Relaxed crystal structures

Y4BCl5 (C2/m), relaxed in r2SCAN+rVV10:
{"group": "C2/m", "cell": {"a": 16.946, "b": 3.802, "c": 7.719, "beta": 104.39}, "sites": [["Y", "4i", 0.1505, 0, 0.0861], ["Y", "4i", 0.5007, 0, 0.221], ["B", "2a", 0, 0, 0], ["Cl", "2c", 0, 0, 0.5], ["Cl", "4i", 0.3284, 0, 0.1618], ["Cl", "4i", 0.3305, 0, 0.6555]]}

Y4BeBr5 (C2/m), relaxed in r2SCAN+rVV10:
{"group": "C2/m", "cell": {"a": 17.867, "b": 3.867, "c": 8.274, "beta": 103.64}, "sites": [["Y", "4i", 0.1501, 0, 0.0819], ["Y", "4i", 0.501, 0, 0.2249], ["Be", "2a", 0, 0, 0], ["Br", "2c", 0, 0, 0.5], ["Br", "4i", 0.3261, 0, 0.1694], ["Br", "4i", 0.3299, 0, 0.6539]]}

La4GaI5 (C2/m), relaxed in r2SCAN+rVV10:
{"group": "C2/m", "cell": {"a": 19.699, "b": 4.425, "c": 9.103, "beta": 103.19}, "sites": [["La", "4i", 0.1537, 0, 0.0765], ["La", "4i", 0.5019, 0, 0.2244], ["Ga", "2a", 0, 0, 0], ["I", "2c", 0, 0, 0.5], ["I", "4i", 0.3299, 0, 0.1833], ["I", "4i", 0.3281, 0, 0.6542]]}

Pr4BBr5 (C2/m), relaxed in r2SCAN+rVV10:
{"group": "C2/m", "cell": {"a": 18.377, "b": 4.079, "c": 8.403, "beta": 104.65}, "sites": [["Pr", "4i", 0.1485, 0, 0.0814], ["Pr", "4i", 0.5014, 0, 0.2181], ["B", "2a", 0, 0, 0], ["Br", "2c", 0, 0, 0.5], ["Br", "4i", 0.33, 0, 0.1728], ["Br", "4i", 0.3293, 0, 0.6502]]}

Y4ZnI5 (C2/m), relaxed in r2SCAN+rVV10:
{"group": "C2/m", "cell": {"a": 18.921, "b": 4.101, "c": 8.768, "beta": 102.98}, "sites": [["Y", "4i", 0.1485, 0, 0.0773], ["Y", "4i", 0.4994, 0, 0.7819], ["Zn", "2a", 0, 0, 0], ["I", "2c", 0, 0, 0.5], ["I", "4i", 0.3258, 0, 0.176], ["I", "4i", 0.3307, 0, 0.6522]]}

Y4BeI5 (C2/m), relaxed in r2SCAN+rVV10:
{"group": "C2/m", "cell": {"a": 18.868, "b": 4.05, "c": 8.711, "beta": 103.01}, "sites": [["Y", "4i", 0.1438, 0, 0.0752], ["Y", "4i", 0.5, 0, 0.2112], ["Be", "2a", 0, 0, 0], ["I", "2c", 0, 0, 0.5], ["I", "4i", 0.3255, 0, 0.1759], ["I", "4i", 0.3313, 0, 0.6512]]}

Y4BBr5 (C2/m), relaxed in r2SCAN+rVV10:
{"group": "C2/m", "cell": {"a": 17.59, "b": 3.89, "c": 8.041, "beta": 103.52}, "sites": [["Y", "4i", 0.1456, 0, 0.0777], ["Y", "4i", 0.5004, 0, 0.2113], ["B", "2a", 0, 0, 0], ["Br", "2c", 0, 0, 0.5], ["Br", "4i", 0.3277, 0, 0.1726], ["Br", "4i", 0.3307, 0, 0.6543]]}

Y4BeI5 (C2/m), relaxed in r2SCAN:
{"group": "C2/m", "cell": {"a": 19.105, "b": 4.087, "c": 8.78, "beta": 102.87}, "sites": [["Y", "4i", 0.1421, 0, 0.0742], ["Y", "4i", 0.4999, 0, 0.2092], ["Be", "2a", 0, 0, 0], ["I", "2c", 0, 0, 0.5], ["I", "4i", 0.3257, 0, 0.1722], ["I", "4i", 0.3324, 0, 0.6553]]}

Y4BeBr5 (C2/m), relaxed in r2SCAN:
{"group": "C2/m", "cell": {"a": 18.064, "b": 3.894, "c": 8.35, "beta": 103.31}, "sites": [["Y", "4i", 0.1485, 0, 0.081], ["Y", "4i", 0.5005, 0, 0.2229], ["Be", "2a", 0, 0, 0], ["Br", "2c", 0, 0, 0.5], ["Br", "4i", 0.3255, 0, 0.1648], ["Br", "4i", 0.3316, 0, 0.6585]]}
